Relaxed structures from a DFT study of interstitial H in amorphous In-Ga oxide (In:Ga = 2:1)

They can include metastable forms and reference structures, such as a clean host or a free molecule. Learned potentials proposed many of the starting structures, and made any amorphous part.

A periodic cell (Ga24HIn48O108, charge -1), relaxed in r2SCAN:
181
Lattice="13.1928 0 0 0 13.1928 0 0 0 13.1928" pbc="T T T"
In 1.229 6.955 0.029
O 4.547 10.495 0.049
O 12.424 8.073 0.107
O 9.315 3.271 0.165
O 4.016 2.77 0.271
In 4.725 7.133 0.324
In 8.323 9.236 0.345
In 11.321 12.197 0.333
Ga 0.339 1.698 0.5
O 6.655 2.623 0.642
In 3.215 11.979 0.637
O 6.629 8.025 0.83
In 0.535 9.692 0.841
In 8.103 12.319 0.795
O 9.634 0.544 0.871
Ga 10.941 7.113 0.902
O 1.743 0.325 1.105
Ga 10.732 4.232 1.22
O 5.523 5.409 1.242
In 7.515 6.12 1.284
O 4.626 0.277 1.386
Ga 5.273 3.659 1.365
O 1.452 2.955 1.53
O 12.335 0.68 1.566
O 7.161 10.672 1.607
O 9.661 5.829 1.66
In 8.382 2.145 1.848
O 3.825 8.23 1.784
In 5.308 9.671 1.842
O 1.887 10.892 1.897
O 12.176 10.964 1.893
O 12.215 5.154 2.127
O 1.071 7.81 2.067
In 3.097 1.632 2.228
O 9.142 8.88 2.222
O 10.327 2.844 2.406
O 7.364 0.29 2.484
Ga 0.434 4.07 2.587
O 11.349 7.723 2.661
In 0.52 12.568 2.678
O 4.305 11.342 2.816
O 4.345 3.224 2.922
In 10.857 9.825 3.03
Ga 5.613 12.743 2.953
Ga 11.421 1.58 3.21
O 7.45 6.379 3.305
O 7.336 3.126 3.387
O 1.529 5.288 3.453
In 2.702 7.734 3.518
O 12.796 2.817 3.646
In 12.976 6.772 3.599
O 9.416 11.337 3.595
In 9.592 6.506 3.69
In 7.935 9.852 3.702
O 6.025 8.915 3.804
Ga 2.74 10.875 3.816
O 2.103 0.793 3.92
O 4.236 6.383 3.948
O 4.81 0.869 3.997
Ga 5.948 7.023 4.102
O 12.384 0.226 4.206
Ga 5.788 2.472 4.325
O 1.041 11.368 4.337
O 6.575 11.689 4.268
O 9.787 1.386 4.394
In 3.337 4.559 4.443
O 9.517 4.596 4.519
In 8.326 12.954 4.458
O 3.334 9.362 4.666
Ga 8.608 2.967 4.785
O 9.089 8.165 4.875
O 11.773 9.767 4.881
O 11.448 6.459 5.143
O 1.072 7.633 5.052
In 0.581 1.85 5.213
Ga 3.388 0.396 5.257
O 5.22 3.944 5.262
O 7.122 1.576 5.401
In 5.383 10.379 5.424
In 12.496 11.605 5.502
O 3.542 11.759 5.479
O 2.255 3.201 5.579
In 10.989 4.51 5.946
O 6.413 6.887 5.904
O 7.395 9.728 6.1
In 10.817 8.368 6.168
O 12.104 2.689 6.295
Ga 7.837 7.946 6.329
O 8.944 12.755 6.441
O 9.324 3.015 6.515
In 10.376 1.11 6.585
O 4.259 1.294 6.587
O 1.654 0.823 6.769
O 3.642 6.19 6.835
In 5.507 5.146 6.885
Ga 0.828 7.699 6.858
O 11.926 12.983 6.945
In 2.558 10.663 7.075
In 6.291 0.862 7.217
Ga 2.846 2.387 7.217
O 4.571 9.783 7.263
O 10.31 10.13 7.342
O 0.513 11.059 7.311
O 6.332 11.923 7.295
O 9.204 7.508 7.487
In 8.393 11.064 7.505
O 12.369 8.22 7.632
O 0.702 6.069 7.719
O 4.006 3.787 7.948
In 4.127 7.868 7.95
O 2.07 8.7 7.947
O 7.161 4.625 7.98
O 11.131 4.769 8.003
O 1.368 3.294 8.233
In 0.428 13.035 8.245
In 2.435 5.146 8.299
In 12.303 3.048 8.391
In 8.749 3.237 8.516
In 11.984 10.188 8.513
O 3.478 11.908 8.541
O 7.815 1.379 8.555
H 5.537 1.853 8.613
O 10.481 1.907 8.636
Ga 5.208 11.213 8.605
O 5.926 7.125 8.682
In 12.307 6.109 9.097
Ga 9.289 8.205 9.197
O 8.022 9.696 9.154
O 12.954 1.387 9.475
Ga 7.002 5.66 9.508
O 3.152 1.491 9.603
O 3.045 6.803 9.644
O 12.031 11.98 9.641
In 4.737 2.985 9.781
O 9.036 12.251 9.941
O 5.782 12.486 9.934
O 10.637 6.997 10.028
O 4.96 9.941 9.982
In 10.748 0.425 10.053
O 1.449 12.435 10.142
Ga 3.245 12.917 10.096
In 1.403 2.495 10.194
O 8.509 4.449 10.235
O 8.028 7.139 10.223
O 0.046 9.691 10.207
O 12.739 4.177 10.282
In 1.675 8.328 10.277
In 6.398 8.497 10.32
O 10.367 9.546 10.26
In 7.475 0.488 10.399
O 5.565 4.861 10.429
O 2.995 4.121 10.669
O 0.119 7.008 10.732
Ga 8.945 10.648 10.826
Ga 4.074 5.89 10.949
Ga 0.133 11.462 10.898
O 6.172 2.139 11.15
O 9.101 1.688 11.247
In 11.734 8.363 11.351
In 9.382 6.055 11.521
O 5.075 7.384 11.516
In 5.564 11.243 11.643
O 7.404 9.935 11.708
O 3.865 12.834 11.876
O 11.482 0.463 12.012
In 7.689 3.415 11.963
Ga 12.459 4.376 12.071
O 1.238 2.241 12.186
O 1.798 8.761 12.373
O 6.839 12.871 12.43
O 7.717 5.425 12.577
O 13.016 11.206 12.642
Ga 10.317 1.772 12.721
O 11.088 5.476 12.719
O 3.164 5.933 12.698
O 9.805 7.865 12.746
In 5.285 1.142 12.78
In 2.427 3.9 12.795
O 9.546 11.075 12.835
O 0.681 5.017 13.028
O 11.923 2.931 13.191

A periodic cell (Ga24HIn48O108, charge -1), relaxed in HSE06:
181
Lattice="13.1928 0 0 0 13.1928 0 0 0 13.1928" pbc="T T T"
O 11.91 2.938 0.004
In 1.249 6.962 0.048
O 12.424 8.072 0.097
O 4.563 10.513 0.06
O 4.012 2.786 0.247
O 9.304 3.264 0.191
In 4.758 7.109 0.332
In 8.336 9.236 0.349
In 11.303 12.191 0.314
Ga 0.335 1.71 0.497
In 3.229 11.986 0.648
O 6.652 2.617 0.654
O 6.656 8.014 0.827
In 0.522 9.7 0.804
In 8.092 12.312 0.801
O 9.613 0.54 0.871
Ga 10.946 7.106 0.902
O 1.742 0.334 1.103
Ga 10.725 4.22 1.231
O 5.552 5.396 1.246
In 7.537 6.118 1.276
O 4.613 0.299 1.394
Ga 5.265 3.652 1.354
O 12.33 0.673 1.541
O 1.446 2.96 1.521
O 7.158 10.661 1.611
O 9.669 5.827 1.673
O 3.859 8.208 1.777
In 5.307 9.669 1.84
O 1.875 10.895 1.846
In 8.372 2.129 1.853
O 12.161 10.96 1.869
O 12.213 5.143 2.122
O 1.088 7.806 2.061
In 3.08 1.635 2.221
O 9.157 8.899 2.221
O 10.318 2.822 2.415
O 7.365 0.27 2.499
Ga 0.428 4.065 2.585
In 0.507 12.554 2.633
O 11.361 7.726 2.656
O 4.293 11.354 2.8
O 4.33 3.214 2.903
In 10.857 9.834 3.028
Ga 5.61 12.744 2.96
Ga 11.425 1.569 3.206
O 7.461 6.371 3.294
O 7.352 3.088 3.417
O 1.524 5.28 3.442
In 2.717 7.733 3.503
O 12.801 2.802 3.635
In 12.986 6.778 3.592
O 9.395 11.32 3.626
In 9.601 6.49 3.697
In 7.93 9.842 3.687
O 6.038 8.899 3.794
Ga 2.742 10.883 3.815
O 2.121 0.804 3.925
O 4.828 0.868 4.009
O 4.234 6.376 3.961
Ga 5.957 7.006 4.094
O 12.402 0.218 4.174
O 1.037 11.367 4.28
O 6.554 11.674 4.278
O 9.789 1.365 4.412
Ga 5.807 2.454 4.355
In 3.338 4.538 4.392
O 9.532 4.588 4.535
In 8.315 12.937 4.478
O 3.368 9.364 4.609
Ga 8.638 2.951 4.791
O 9.098 8.149 4.873
O 11.754 9.8 4.879
O 1.09 7.623 5.043
O 11.456 6.454 5.129
Ga 3.401 0.393 5.25
In 0.583 1.85 5.2
O 5.2 3.934 5.251
O 7.12 1.558 5.439
In 5.368 10.345 5.41
In 12.529 11.617 5.476
O 3.516 11.753 5.489
O 2.244 3.219 5.554
In 11.006 4.51 5.942
O 6.429 6.861 5.891
O 7.379 9.705 6.096
In 10.82 8.377 6.155
O 12.108 2.692 6.29
Ga 7.843 7.928 6.318
O 8.95 12.738 6.449
O 9.332 3.009 6.527
In 10.369 1.1 6.592
O 4.241 1.296 6.589
O 1.631 0.855 6.777
In 5.495 5.136 6.868
O 3.671 6.207 6.898
Ga 0.849 7.712 6.854
O 11.933 12.988 6.904
In 2.58 10.701 7.141
In 6.273 0.853 7.24
Ga 2.831 2.419 7.18
O 4.566 9.795 7.263
O 0.534 11.09 7.297
O 6.348 11.926 7.319
O 10.303 10.11 7.361
O 9.206 7.523 7.482
In 8.386 11.034 7.471
O 12.388 8.258 7.579
O 0.733 6.112 7.768
O 3.998 3.778 7.947
O 7.14 4.634 7.972
O 11.174 4.773 7.983
In 4.138 7.89 7.985
O 2.082 8.724 7.95
O 1.369 3.318 8.235
In 0.404 13.056 8.228
In 2.451 5.158 8.329
In 12.295 3.042 8.382
In 8.721 3.231 8.511
In 11.999 10.194 8.482
O 7.779 1.401 8.578
O 10.473 1.895 8.638
Ga 5.239 11.221 8.634
O 3.512 11.921 8.588
H 5.471 1.775 8.652
O 5.937 7.162 8.701
In 12.315 6.087 9.112
Ga 9.296 8.213 9.192
O 8.039 9.717 9.158
O 12.958 1.4 9.463
Ga 6.992 5.669 9.498
O 12.02 11.987 9.608
O 3.143 1.504 9.693
O 3.046 6.834 9.666
In 4.725 2.986 9.784
O 10.639 6.992 10.018
O 4.99 9.939 9.992
O 9.046 12.279 10.011
O 5.841 12.461 9.965
In 10.739 0.426 10.059
O 1.428 12.422 10.117
Ga 3.21 12.925 10.13
In 1.39 2.516 10.186
O 8.495 4.45 10.22
O 8.035 7.141 10.216
O 0.033 9.691 10.182
O 12.719 4.175 10.288
In 1.646 8.322 10.271
In 6.411 8.495 10.343
O 10.361 9.536 10.279
In 7.477 0.503 10.421
O 5.542 4.87 10.397
O 2.979 4.151 10.655
O 0.099 7.019 10.718
Ga 8.935 10.642 10.808
Ga 0.108 11.456 10.871
Ga 4.074 5.906 10.954
O 6.165 2.156 11.165
O 9.083 1.715 11.264
In 11.725 8.351 11.346
In 9.381 6.059 11.51
O 5.102 7.372 11.534
O 7.414 9.932 11.716
In 5.577 11.244 11.657
O 3.868 12.822 11.887
O 11.452 0.466 12.007
In 7.702 3.41 11.965
Ga 12.455 4.38 12.081
O 1.207 2.276 12.177
O 1.773 8.752 12.357
O 6.826 12.881 12.458
O 7.74 5.41 12.578
O 12.978 11.199 12.609
Ga 10.302 1.771 12.735
O 11.076 5.474 12.714
O 3.178 5.933 12.709
In 5.28 1.148 12.784
In 2.422 3.909 12.775
O 9.801 7.853 12.755
O 9.535 11.074 12.872
O 0.691 5.038 13.004

A periodic cell (Ga24HIn48O108, charge -1), relaxed in r2SCAN:
181
Lattice="13.1928 0 0 0 13.1928 0 0 0 13.1928" pbc="T T T"
In 1.213 6.941 0.049
O 9.296 3.284 0.127
O 12.414 8.082 0.104
O 4.58 10.518 0.088
O 3.993 2.806 0.211
In 11.334 12.213 0.28
In 4.7 7.145 0.41
In 8.329 9.245 0.354
Ga 0.314 1.723 0.525
O 6.652 2.617 0.594
In 3.238 11.998 0.678
In 8.091 12.352 0.723
O 9.621 0.536 0.798
In 0.558 9.706 0.776
Ga 10.919 7.083 0.886
O 6.645 8.03 0.899
O 1.768 0.351 1.153
Ga 10.728 4.204 1.234
Ga 5.268 3.659 1.329
O 5.529 5.413 1.253
O 4.639 0.312 1.432
In 7.497 6.11 1.372
O 12.343 0.634 1.54
O 1.425 2.978 1.518
O 7.214 10.715 1.608
O 9.617 5.809 1.696
O 12.179 10.94 1.836
In 8.387 2.184 1.866
O 3.85 8.289 1.86
In 5.357 9.71 1.862
O 1.898 10.881 1.88
O 12.228 5.106 2.124
O 1.06 7.776 2.076
O 9.151 8.913 2.235
In 3.079 1.678 2.267
O 10.38 2.726 2.307
O 7.394 0.315 2.455
Ga 0.431 4.03 2.661
O 11.334 7.667 2.65
In 0.54 12.526 2.657
O 4.332 11.368 2.836
O 4.407 3.179 2.879
In 10.898 9.789 3.004
Ga 5.64 12.791 2.98
Ga 11.443 1.518 3.224
O 7.305 3.264 3.298
O 7.361 6.389 3.443
In 2.653 7.784 3.53
O 1.464 5.224 3.613
In 12.964 6.732 3.61
O 12.808 2.756 3.696
In 9.632 6.441 3.734
In 7.986 9.864 3.749
O 6.022 9.02 3.841
Ga 2.798 10.897 3.84
O 9.505 11.3 3.753
O 2.185 0.825 4.003
O 4.165 6.431 4
O 4.875 0.869 4.091
O 12.48 0.167 4.198
Ga 5.728 2.583 4.221
Ga 5.839 7.15 4.178
O 9.8 4.431 4.294
O 1.089 11.352 4.336
O 6.639 11.765 4.289
O 9.929 1.252 4.386
In 8.405 13.003 4.403
O 3.239 9.369 4.765
O 11.829 9.662 4.843
Ga 8.379 3.321 4.917
In 3.198 4.772 4.902
H 7.351 5.347 4.871
O 9.066 8.091 4.89
O 1.065 7.545 5.079
O 11.451 6.44 5.177
Ga 3.479 0.397 5.328
O 7.156 1.727 5.284
In 0.644 1.806 5.254
O 5.042 3.859 5.348
In 5.491 10.474 5.511
In 12.49 11.528 5.451
O 3.616 11.752 5.491
O 7.582 4.863 5.692
O 2.232 3.157 5.802
In 11.054 4.431 5.907
O 6.157 7.163 6.032
O 7.51 9.784 6.073
In 10.808 8.337 6.17
Ga 7.791 7.958 6.339
O 12.164 2.625 6.363
In 10.418 1.124 6.491
O 9.337 3.015 6.527
O 8.691 12.949 6.566
O 1.707 0.745 6.829
O 4.361 1.15 6.769
O 3.595 5.892 6.834
Ga 0.833 7.536 6.885
In 2.552 10.491 6.933
O 11.856 12.886 6.896
In 6.468 0.728 6.981
In 5.806 4.885 6.973
O 4.604 9.707 7.25
O 10.392 10.173 7.279
O 0.514 10.976 7.258
O 6.309 11.835 7.319
Ga 2.911 2.263 7.367
O 9.166 7.545 7.498
In 8.469 11.073 7.513
In 4.198 7.689 7.67
O 12.362 8.108 7.656
O 0.723 5.912 7.776
O 2.124 8.559 7.831
O 11.094 4.727 7.958
O 4.1 3.618 8.061
In 0.386 12.938 8.147
O 1.401 3.114 8.48
In 12.328 3.06 8.451
In 8.817 3.184 8.539
In 2.448 4.989 8.499
In 12.042 10.103 8.513
O 3.358 11.718 8.546
O 7.182 1.794 8.615
O 10.379 1.797 8.591
Ga 5.13 11.128 8.58
O 5.884 7.277 8.765
In 12.242 6.103 9.072
Ga 9.25 8.191 9.224
O 8.076 9.738 9.174
Ga 6.883 5.69 9.331
O 12.802 1.279 9.397
O 3.359 1.442 9.601
O 3.09 6.786 9.625
O 12.092 11.924 9.611
In 4.732 3.067 9.925
O 8.95 12.292 9.87
O 5.569 12.588 9.874
In 10.764 0.344 9.991
O 10.591 7.005 10.042
Ga 3.471 12.843 10.038
O 8.386 4.481 10.089
O 0.23 9.756 10.148
O 4.994 10.006 10.062
In 1.409 1.889 10.231
O 7.979 7.136 10.212
O 10.423 9.578 10.241
O 1.504 12.712 10.195
In 7.378 0.54 10.338
O 12.449 4.233 10.263
In 1.739 8.287 10.252
In 6.364 8.505 10.403
O 5.615 4.926 10.52
O 3.039 4.218 10.672
O 0.093 7.06 10.663
Ga 8.952 10.665 10.804
Ga 0.258 11.509 10.851
Ga 4.087 5.95 10.999
O 8.993 1.752 11.17
O 6.099 2.144 11.152
In 11.737 8.361 11.346
In 9.325 6.075 11.516
O 5.021 7.453 11.611
O 7.409 9.957 11.72
In 5.563 11.268 11.663
O 11.415 0.478 11.944
In 7.637 3.462 11.937
O 3.857 12.829 11.923
Ga 12.393 4.373 12.054
O 1.198 2.234 12.177
O 1.797 8.735 12.376
O 6.822 12.892 12.354
O 7.716 5.438 12.619
O 13.074 11.268 12.592
Ga 10.254 1.785 12.66
In 2.389 3.913 12.721
O 9.79 7.878 12.748
In 5.251 1.151 12.807
O 11.047 5.495 12.757
O 3.145 5.949 12.763
O 9.556 11.093 12.762
O 0.651 5.025 12.926
O 11.905 2.913 13.158

A periodic cell (Ga24HIn48O108, charge -1), relaxed in HSE06:
181
Lattice="13.1928 0 0 0 13.1928 0 0 0 13.1928" pbc="T T T"
O 12.391 8.036 0.132
O 4.61 10.553 0.104
O 3.991 2.814 0.207
O 9.281 3.271 0.165
In 1.251 6.917 0.181
In 11.29 12.209 0.204
In 8.31 9.236 0.344
Ga 0.311 1.732 0.52
In 4.721 7.107 0.46
O 6.649 2.605 0.61
In 0.479 9.724 0.617
In 3.244 12.013 0.671
In 8.08 12.34 0.739
O 9.599 0.521 0.769
Ga 10.9 7.036 0.916
O 6.656 8.007 0.908
O 1.785 0.389 1.176
Ga 10.726 4.156 1.239
Ga 5.261 3.643 1.333
O 5.556 5.392 1.296
O 12.337 0.6 1.45
In 7.509 6.101 1.393
O 4.639 0.321 1.451
O 1.411 2.998 1.506
O 7.201 10.697 1.602
O 1.796 10.899 1.636
O 9.61 5.778 1.72
O 12.117 10.912 1.739
In 8.385 2.167 1.885
O 3.868 8.283 1.873
In 5.335 9.723 1.869
O 12.22 5.069 2.111
O 1.078 7.701 2.137
O 9.165 8.908 2.198
In 3.061 1.681 2.291
O 10.384 2.678 2.321
O 7.404 0.3 2.469
In 0.506 12.439 2.522
Ga 0.407 3.998 2.683
O 11.327 7.635 2.672
O 4.271 11.387 2.828
O 4.42 3.142 2.878
In 10.898 9.779 2.973
Ga 5.631 12.802 2.99
Ga 11.45 1.454 3.215
O 7.316 3.236 3.324
O 7.358 6.397 3.462
In 12.976 6.71 3.623
In 2.665 7.835 3.554
O 12.816 2.685 3.683
O 1.416 5.159 3.676
In 9.649 6.425 3.749
In 7.984 9.842 3.7
O 9.476 11.274 3.708
O 6.034 9.031 3.834
O 4.148 6.451 4.028
Ga 2.87 10.951 3.978
O 12.502 0.083 4.083
O 2.231 0.896 4.073
O 4.909 0.859 4.135
Ga 5.731 2.582 4.238
Ga 5.831 7.161 4.183
O 1.12 11.318 4.195
O 9.787 4.429 4.326
O 6.622 11.759 4.278
O 9.956 1.189 4.396
In 8.419 12.966 4.407
O 3.305 9.378 4.793
O 11.817 9.701 4.81
In 3.18 4.795 4.937
H 7.337 5.356 4.878
O 9.089 8.092 4.87
Ga 8.359 3.334 4.954
O 1.081 7.538 5.062
O 11.455 6.432 5.179
O 7.16 1.741 5.326
In 0.679 1.849 5.269
Ga 3.507 0.437 5.372
O 5.018 3.856 5.353
In 12.562 11.54 5.387
In 5.544 10.485 5.549
O 3.623 11.783 5.565
O 7.545 4.87 5.7
O 2.222 3.205 5.868
In 11.051 4.429 5.917
O 6.154 7.224 6.035
In 10.828 8.364 6.146
O 7.552 9.801 6.056
Ga 7.812 7.973 6.304
O 12.18 2.648 6.365
In 10.425 1.13 6.485
O 9.338 3.016 6.55
O 8.732 12.921 6.552
O 4.376 1.183 6.811
O 11.906 12.924 6.799
O 1.717 0.785 6.853
O 3.603 5.885 6.851
Ga 0.873 7.526 6.868
In 6.475 0.736 7.001
In 5.779 4.833 7
In 2.597 10.502 7.046
O 0.561 11.019 7.177
O 4.656 9.737 7.274
O 10.45 10.163 7.301
O 6.348 11.852 7.334
Ga 2.912 2.291 7.409
O 9.17 7.572 7.473
In 8.528 11.059 7.491
In 4.246 7.702 7.578
O 12.392 8.116 7.602
O 2.204 8.528 7.737
O 0.724 5.926 7.79
O 11.107 4.73 7.947
O 4.083 3.639 8.115
In 0.371 12.961 8.097
O 1.4 3.137 8.534
In 12.347 3.082 8.458
In 2.439 5.014 8.525
In 12.132 10.068 8.492
O 7.225 1.76 8.624
O 10.387 1.783 8.589
In 8.824 3.154 8.57
Ga 5.186 11.152 8.61
O 3.411 11.733 8.591
O 5.803 7.281 8.816
In 12.205 6.131 9.04
Ga 9.215 8.185 9.207
O 8.127 9.767 9.162
Ga 6.819 5.689 9.326
O 12.803 1.284 9.368
O 12.131 11.918 9.532
O 3.368 1.47 9.629
O 3.01 6.772 9.694
In 10.796 0.311 9.948
O 0.548 9.906 9.906
O 8.973 12.311 9.92
O 5.598 12.608 9.898
In 4.698 3.102 9.988
O 10.503 6.966 10.018
O 8.344 4.474 10.077
O 5.049 10.036 10.087
Ga 3.503 12.877 10.057
In 1.401 1.86 10.237
O 7.928 7.139 10.197
O 1.531 12.784 10.196
O 12.407 4.276 10.252
In 1.708 8.267 10.303
O 10.461 9.57 10.26
In 7.389 0.551 10.363
In 6.312 8.475 10.453
O 5.582 4.954 10.555
O 13.142 7.21 10.564
O 3.028 4.235 10.721
Ga 8.966 10.654 10.796
Ga 0.316 11.523 10.765
Ga 4.043 5.96 11.043
O 8.945 1.809 11.184
O 6.081 2.152 11.164
In 11.56 8.257 11.428
In 9.266 6.038 11.49
O 4.967 7.463 11.664
O 7.418 9.93 11.707
In 5.591 11.281 11.681
O 11.364 0.493 11.9
O 3.878 12.84 11.935
In 7.623 3.448 11.958
Ga 12.364 4.393 12.044
O 1.172 2.244 12.169
O 1.743 8.667 12.39
O 12.94 11.204 12.436
O 6.823 12.899 12.377
Ga 10.223 1.787 12.647
O 7.707 5.413 12.64
In 2.365 3.907 12.738
O 11.007 5.5 12.737
In 5.252 1.155 12.825
O 0.65 5.067 12.841
O 3.15 5.927 12.849
O 9.763 7.84 12.757
O 9.524 11.08 12.761
O 11.882 2.929 13.145

A periodic cell (Ga24In48O108), relaxed in r2SCAN:
180
Lattice="13.1928 0 0 0 13.1928 0 0 0 13.1928" pbc="T T T"
O 4.571 10.5 0.049
O 12.446 8.097 0.054
O 3.996 2.814 0.219
O 9.294 3.29 0.22
In 4.717 7.19 0.277
In 11.348 12.234 0.321
In 8.373 9.294 0.365
Ga 0.325 1.722 0.5
In 3.232 11.994 0.635
O 6.67 2.659 0.677
O 6.654 8.071 0.727
Ga 10.968 7.1 0.847
In 0.555 9.71 0.774
In 8.095 12.416 0.801
O 9.644 0.583 0.909
O 1.749 0.359 1.091
O 5.562 5.435 1.094
Ga 10.736 4.211 1.23
In 7.534 6.153 1.172
Ga 5.251 3.704 1.342
O 4.617 0.297 1.433
O 1.429 2.976 1.484
O 12.342 0.667 1.561
O 9.656 5.827 1.616
O 7.216 10.732 1.607
O 3.875 8.27 1.777
In 5.371 9.702 1.821
O 1.909 10.891 1.838
O 12.187 10.95 1.862
In 8.383 2.271 2.04
O 1.093 7.787 2.027
O 12.236 5.141 2.073
In 3.072 1.669 2.238
O 9.15 8.879 2.236
O 7.346 0.361 2.503
O 10.351 2.891 2.504
Ga 0.418 4.039 2.599
O 11.37 7.713 2.608
In 0.587 12.541 2.652
O 4.331 11.344 2.815
O 4.346 3.22 2.882
In 10.883 9.806 3.036
Ga 5.61 12.772 3.003
Ga 11.443 1.505 3.19
O 7.411 6.457 3.198
O 7.248 3.324 3.479
O 1.479 5.232 3.524
In 2.704 7.769 3.474
In 9.565 6.542 3.614
In 12.992 6.754 3.562
O 12.795 2.785 3.66
In 7.96 9.84 3.735
O 9.449 11.279 3.718
O 6.029 8.954 3.777
Ga 2.818 10.863 3.822
O 2.156 0.772 3.941
O 4.2 6.389 3.895
Ga 5.907 7.045 4.029
O 4.797 0.861 4.072
O 12.574 0.18 4.219
O 10.017 1.011 4.3
Ga 5.685 2.527 4.25
O 1.1 11.26 4.283
O 6.588 11.725 4.304
In 8.353 12.979 4.423
In 3.224 4.688 4.671
O 9.337 4.802 4.678
O 3.344 9.341 4.72
O 9.111 8.143 4.864
O 11.74 9.705 4.927
O 1.105 7.587 5.028
O 11.51 6.388 5.087
In 0.644 1.826 5.205
Ga 8.081 3.52 5.238
Ga 3.405 0.364 5.332
O 7.095 1.653 5.33
O 5.072 3.918 5.271
In 12.559 11.542 5.406
In 5.427 10.349 5.454
O 3.588 11.718 5.505
O 2.279 3.139 5.707
In 11.011 4.399 5.81
O 6.312 6.945 5.844
O 7.431 9.684 6.067
In 10.828 8.216 6.165
O 12.177 2.598 6.327
O 9.466 2.865 6.34
Ga 7.83 7.865 6.269
In 10.44 1.031 6.423
O 8.693 12.868 6.57
O 4.32 1.152 6.745
O 1.702 0.725 6.763
O 3.535 5.977 6.785
Ga 0.862 7.534 6.832
O 7.406 4.237 6.913
In 5.553 5.098 6.887
O 11.8 12.758 6.924
In 6.4 0.684 7.012
In 2.565 10.495 6.974
O 0.534 10.994 7.25
Ga 2.917 2.296 7.306
O 4.619 9.619 7.283
O 6.263 11.791 7.297
O 9.138 7.406 7.465
In 8.375 11.013 7.472
O 12.408 8.126 7.606
O 10.222 9.857 7.557
O 0.746 5.931 7.751
In 4.132 7.679 7.833
O 11.116 4.766 7.867
O 2.092 8.581 7.872
O 4.161 3.676 8.025
In 0.369 12.97 8.122
In 8.661 3.195 8.293
O 1.438 3.098 8.387
In 12.219 3.062 8.41
In 12.062 10.148 8.448
In 2.441 4.978 8.453
O 5.907 6.63 8.491
O 10.299 1.824 8.568
Ga 5.146 11.09 8.595
O 3.373 11.673 8.583
O 7.088 1.747 8.656
In 12.254 6.111 9.025
Ga 9.341 8.372 9.053
O 7.963 9.718 9.134
O 12.789 1.315 9.359
O 3.36 1.425 9.565
O 3.115 6.793 9.602
O 12.073 11.957 9.59
Ga 6.971 5.738 9.735
In 4.775 2.979 9.867
O 10.625 7.113 9.937
O 8.957 12.326 9.928
O 5.587 12.536 9.886
In 10.752 0.403 9.989
O 8.337 4.466 9.957
O 5.003 9.924 10.048
Ga 3.441 12.835 10.047
O 0.171 9.768 10.14
In 1.409 1.949 10.174
O 12.47 4.229 10.222
O 8.023 7.233 10.197
In 1.715 8.311 10.216
O 1.481 12.726 10.168
O 10.376 9.647 10.312
In 7.385 0.538 10.373
In 6.493 8.597 10.43
O 3.036 4.177 10.609
O 5.615 4.803 10.57
O 0.105 7.059 10.634
Ga 0.218 11.538 10.841
Ga 4.088 5.875 10.947
Ga 9.013 10.761 10.918
O 6.11 2.132 11.194
O 8.978 1.768 11.253
In 11.775 8.427 11.296
In 9.45 6.16 11.441
O 5.164 7.345 11.451
O 7.444 10.039 11.732
In 5.571 11.29 11.665
O 3.863 12.842 11.911
O 11.39 0.489 11.963
In 7.69 3.425 11.954
Ga 12.419 4.355 12.023
O 1.151 2.272 12.124
O 1.825 8.75 12.323
O 7.792 5.452 12.43
O 6.832 12.902 12.399
O 13.054 11.269 12.584
Ga 10.236 1.782 12.723
In 2.404 3.906 12.686
O 11.09 5.519 12.672
O 3.168 5.967 12.666
O 9.815 7.906 12.735
O 9.564 11.147 12.832
In 5.284 1.169 12.856
O 0.677 5.026 12.896
O 11.891 2.934 13.187
In 1.221 6.955 13.176
